Relaxed structures: amorphous Si31Al25Y24B20 oxide

A learned potential made each cell by melting and quenching, and DFT then relaxed it at 0 K.

A cell of the glass, with its volume free (Al9B8O63Si12Y9), relaxed in r2SCAN+rVV10:
101
Lattice="10.7705 0 0 0 10.7705 0 0 0 10.7705" pbc="T T T"
O 6.21 2.567 0.445
Si 9.691 4.821 0.429
O 1.671 2.662 0.493
O 8.241 4.208 0.535
O 7.385 6.868 0.532
O 6.27 10.376 0.454
Y 3.67 6.974 0.754
Al 7.206 1.118 0.899
Al 4.991 3.655 1.019
O 5.311 5.36 1.295
O 2.976 9.055 1.306
O 1.826 6.133 1.35
O 8.83 0.493 1.639
O 10.219 4.959 1.992
Al 6.508 6.45 1.999
O 2.963 0.497 2.443
O 5.416 7.74 2.428
O 4.287 2.951 2.522
Si 0.783 5.814 2.476
Y 5.296 9.994 2.471
O 6.332 1.221 2.555
Y 1.879 2.381 2.682
Si 2.51 9.751 2.75
B 9.281 1.06 2.795
O 10.179 2.112 2.839
O 0.929 9.546 3.013
O 7.312 5.528 3.326
O 0.165 7.046 3.317
Si 5.403 2.196 3.496
O 1.492 4.669 3.451
O 3.579 9.141 3.821
O 6.424 3.462 3.938
Y 9.037 3.703 3.933
B 6.23 4.847 3.881
O 8.663 0.76 4.025
Si 0.08 8.535 3.996
O 6.75 9.437 3.984
O 9.316 9.059 4.084
O 5.13 5.562 4.245
O 4.862 1.168 4.597
Si 8.121 10.071 4.571
O 1.789 2.11 4.749
B 1.161 4.726 4.854
Y 5.158 7.903 4.896
O 10.698 4.355 5.223
Al 3.826 5.228 5.438
O 0.744 8.518 5.431
O 4.168 3.55 5.598
O 2.097 5.275 5.632
B 1.531 1.16 5.658
O 2.372 0.144 5.976
Al 4.074 0.442 5.998
O 8.542 3.326 5.968
O 7.765 10.306 6.169
O 4.053 6.722 6.327
O 5.101 9.815 6.34
O 0.313 1.322 6.36
O 9.032 7.966 6.64
O 7.23 5.486 6.725
O 6.656 7.901 6.79
Al 10.616 8.589 6.898
Si 4.633 3.062 7.034
Si 6.581 9.532 7.005
O 6.229 2.975 7.122
Si 7.542 3.902 7.088
Si 8.088 6.822 7.258
B 10.528 0.637 7.439
O 4.088 1.58 7.437
Y 10.408 3.457 7.489
O 9.53 5.797 7.613
O 10.609 10.092 7.735
B 0.043 6.151 7.939
O 0.574 7.418 7.952
O 4.082 4.197 8.062
Y 2.709 6.51 8.068
O 0.947 5.16 8.165
O 9.885 1.428 8.313
O 8.311 3.665 8.491
O 6.525 9.985 8.567
O 1.357 2.728 8.922
O 7.692 6.96 8.935
B 4.642 4.51 9.382
O 6.139 4.58 9.504
Y 3.033 1.623 9.615
O 4.338 5.936 9.589
O 2.627 7.907 9.736
Al 6.137 6.411 9.822
O 4.1 10.339 9.806
Si 5.617 9.679 9.891
Al 7.463 3.229 10.024
Y 9.849 0.137 10.104
O 5.459 8.09 10.131
O 1.435 0.026 10.185
O 8.147 1.549 10.226
B 0.981 3.118 10.184
O 4.004 3.611 10.337
O 10.607 3.864 10.286
Si 8.608 7.389 10.313
O 9.062 8.887 10.298
Al 2.556 9.498 10.35
O 9.8 6.316 10.547

A cell of the glass, with its volume free (Al9B8O61Si11Y9), relaxed in r2SCAN+rVV10:
98
Lattice="10.5255 0 0 0 10.5255 0 0 0 10.5255" pbc="T T T"
O 4.922 0.664 0.02
Y 4.992 4.249 0.038
O 10.057 6.326 0.146
O 6.744 8.858 0.195
Si 8.031 9.719 0.453
O 8.977 3.551 0.62
O 6.186 6.132 0.589
B 3.01 7.443 0.578
O 4.171 8.287 0.747
O 0.23 1.387 0.885
O 6.407 2.684 0.948
Y 0.682 3.412 1.28
Si 7.809 3.125 1.598
Y 0.359 9.974 1.654
Si 9.93 6.453 1.8
O 2.595 6.899 1.918
Y 4.349 10.189 2.048
Al 7 6.134 2.129
O 8.475 6.993 2.14
O 8.525 9.89 2.063
O 4.456 4.345 2.21
O 0.013 5.129 2.429
O 0.403 7.688 2.362
O 7.431 4.488 2.515
O 2.29 10.337 2.726
B 1.58 7.077 2.841
O 4.464 1.614 2.91
O 6.399 9.383 2.939
O 8.101 2.378 3.03
B 7.701 9.9 3.173
O 1.655 2.451 3.312
Si 4.668 3.13 3.323
O 6.023 6.727 3.436
O 0.103 0.4 3.755
Si 1.646 0.871 3.779
B 7.385 3.569 3.751
Y 3.887 5.982 3.84
O 4.166 8.418 3.757
Si 5.727 8.251 3.969
O 6.07 3.38 4.118
O 1.726 6.633 4.123
O 3.587 3.746 4.424
O 7.993 10.327 4.392
O 8.305 3.949 4.774
Y 9.274 1.804 5.017
Al 2.099 3.036 5.049
O 2.325 1.068 5.316
O 6.397 8.451 5.394
O 0.459 3.148 5.629
O 8.517 6.115 5.739
B 8.108 4.814 5.835
Al 6.961 10.285 5.933
O 4.615 5.72 5.964
Y 0.218 6.461 6.01
O 10.115 8.459 5.968
O 7.374 1.523 6.11
O 5.236 10.408 6.437
B 9.381 9.401 6.543
O 9.834 0.229 6.615
O 2.531 3.986 6.648
O 5.043 3.051 6.785
Si 4.148 4.36 6.763
O 7.487 4.402 6.979
Y 6.973 7.125 7.048
O 8.07 9.233 7.013
Al 2.333 0.508 7.059
Al 6.681 2.681 7.293
Al 0.815 3.397 7.459
B 5.119 0.525 7.589
O 9.434 2.376 7.598
O 10.489 4.98 7.553
O 1.935 9.496 7.725
B 9.725 1.03 7.794
O 1.484 1.766 7.872
O 2.557 7.049 7.948
O 3.835 0.761 8.123
O 6.177 1.005 8.292
O 4.287 4.948 8.35
O 0.143 7.751 8.499
Si 3.84 6.45 8.705
O 5.203 7.379 8.699
Si 1.681 8.265 8.686
O 8.264 6.755 8.841
O 10.033 0.47 8.961
Y 8.963 4.205 8.982
O 6.835 3.181 9.087
O 0.578 3.318 9.55
Al 0.779 1.481 9.636
Si 9.511 7.437 9.589
Si 3.601 1.224 9.766
Al 6.48 1.578 9.978
O 3.54 2.8 10
O 2.238 0.508 10.195
O 3.465 6.246 10.3
O 1.962 8.182 10.317
Al 5.599 7.649 10.445
O 7.86 0.685 10.51
O 9.338 8.838 10.465

A cell of the glass, with its volume free (Al9B8O63Si12Y9), relaxed in r2SCAN+rVV10:
101
Lattice="11.0047 0 0 0 11.0047 0 0 0 11.0047" pbc="T T T"
O 4.283 1.238 0.087
O 9.569 9.491 0.239
Y 2.805 8.435 0.332
O 1.565 3.689 0.429
O 1.496 6.761 0.446
Al 7.962 9.729 0.709
O 8.147 2.764 0.896
Y 0.157 5.339 1.227
Y 5.489 10.971 1.425
Y 6.985 4.796 1.562
O 7.907 0.28 1.66
O 10.416 1.363 1.687
Si 8.794 1.595 1.818
O 4.94 3.756 1.762
O 6.899 8.964 1.91
O 3.612 9.733 1.963
O 1.741 0.164 2.223
O 9.152 5.598 2.259
O 6.249 6.495 2.573
B 2.445 10.052 2.598
Si 0.3 0.644 2.852
O 5.246 1.408 2.962
Si 4.463 2.78 2.979
O 10.794 7.581 2.954
O 2.878 2.779 3.135
Si 6.8 7.894 3.096
O 10.529 10.281 3.309
O 8.733 2.136 3.354
Si 9.49 6.667 3.393
O 1.853 9.095 3.423
O 7.065 3.691 3.785
O 0.673 4.374 3.822
O 8.307 7.656 3.787
Si 0.264 8.92 3.814
B 7.632 2.44 4.062
O 0.589 1.53 4.172
Al 1.644 2.912 4.33
O 6.101 8.684 4.36
O 4.858 3.492 4.546
B 6.056 4.273 4.585
B 0.331 5.267 4.785
O 10.088 5.957 4.764
O 7.2 1.58 5.023
O 6.193 5.382 5.233
O 10.921 8.783 5.386
O 8.012 10.326 5.52
B 8.114 0.708 5.614
Si 6.916 9.085 5.7
O 1.218 5.6 5.781
O 2.467 2.843 5.986
Al 4.253 2.687 6.082
O 4.437 0.969 6.185
O 9.207 1.233 6.248
O 7.505 7.795 6.48
O 10.436 4.247 6.845
Y 9.691 7.367 6.764
O 5.874 9.719 6.777
Y 10.77 10.628 6.836
O 7.856 3.458 7.073
Si 5.322 0.18 7.238
Al 9.539 2.784 7.191
O 5.33 3.435 7.284
Si 0.728 5.119 7.287
Y 6.669 5.617 7.267
O 6.628 1.094 7.636
O 0.289 1.824 7.597
Al 1.881 2.604 7.735
O 1.644 10.112 7.784
Si 6.678 2.701 7.933
O 0.351 6.504 8.031
O 9.669 9.063 8.024
O 1.734 4.282 8.2
O 5.226 6.881 8.23
O 8.582 6.095 8.271
O 4.688 10.673 8.624
O 3.148 2.043 8.787
B 10.68 1.566 9.044
O 9.447 2.4 8.96
B 1.688 9.749 9.047
O 10.4 0.197 9.068
Y 6.221 8.834 9.124
O 2.674 7.038 9.245
O 6.904 3.069 9.471
Si 4.222 6.623 9.492
Al 3.612 0.586 9.63
Al 0.901 6.969 9.688
O 0.796 8.806 9.683
Al 10.134 9.59 9.66
Si 8.679 6.418 9.878
O 0.657 2.019 9.983
O 2.529 10.257 10.032
O 4.489 5.186 10.144
Al 8.562 3.35 10.249
O 7.768 7.706 10.176
O 10.24 6.538 10.376
O 4.696 7.879 10.501
O 8.052 5.089 10.62
O 6.654 10.234 10.635
B 0.498 3.114 10.767
Y 3.67 3.36 10.818
O 10.303 3.771 10.906
